Relaxed structures: Pm-3m NdZn(110) on Fm-3m CdF2(110)

1 cell of NdZn(110) on 1 of CdF2(110), with [001] along [1-10]; the film is strained by +4.1% and +4.1% in the plane and −4.0% along its normal. The learned potential PET-MAD placed the film on the substrate, for up to three pairs of terminations. DFT then relaxed up to 6 Å on each side of the interface, with the rest of the substrate held and the rest of the film rigid, and the same atoms of each slab alone.

The interface (10 Cd, 20 F, 5 Nd and 5 Zn atoms), relaxed in r2SCAN+rVV10:
40
Lattice="3.8031 0 0 0 5.3784 0 0 0 43.2" pbc="T T F"
F 0.003 1.417 6.658
F 3.801 3.964 6.652
Cd 1.903 2.69 6.849
Cd 3.802 5.378 8.499
F 1.902 1.318 8.631
F 1.9 4.059 8.634
F 3.802 1.342 10.48
Cd 1.901 2.689 10.515
F 3.801 4.034 10.479
Cd 0 0 12.381
F 1.902 1.345 12.381
F 1.902 4.034 12.381
F 0 1.345 14.282
Cd 1.902 2.689 14.282
F 0 4.034 14.282
Cd 0 0 16.184
F 1.902 1.345 16.184
F 1.902 4.034 16.184
F 0 1.345 18.085
Cd 1.902 2.689 18.085
F 0 4.034 18.085
F 1.901 1.339 19.961
F 1.901 4.034 19.976
Cd 0 5.375 20
Cd 1.905 2.677 21.816
F 0.005 1.328 21.883
F 0.004 4.04 21.925
F 1.902 1.371 23.716
F 1.902 3.853 23.818
Cd 0.001 5.332 23.893
Nd 1.902 2.503 25.714
Zn 0.001 5.329 26.531
Zn 0.002 1.84 28.431
Nd 1.903 4.635 28.839
Nd 1.902 1.964 31.238
Zn 0.001 4.653 31.238
Nd 1.904 4.652 33.767
Zn 0.006 1.969 33.911
Zn 0.005 4.637 36.291
Nd 1.9 1.95 36.373

The strained slab of Pm-3m NdZn(110) alone (5 Nd and 5 Zn atoms), relaxed in r2SCAN+rVV10:
10
Lattice="3.8031 0 0 0 5.3784 0 0 0 24" pbc="T T F"
Zn 3.8 5.319 7.048
Nd 1.898 2.629 7.071
Zn 3.8 2.628 9.453
Nd 1.9 5.319 9.489
Nd 1.897 2.632 11.993
Zn 3.799 5.321 11.993
Nd 1.899 5.32 14.521
Zn 0.001 2.637 14.666
Zn 0 5.305 17.046
Nd 1.895 2.618 17.128
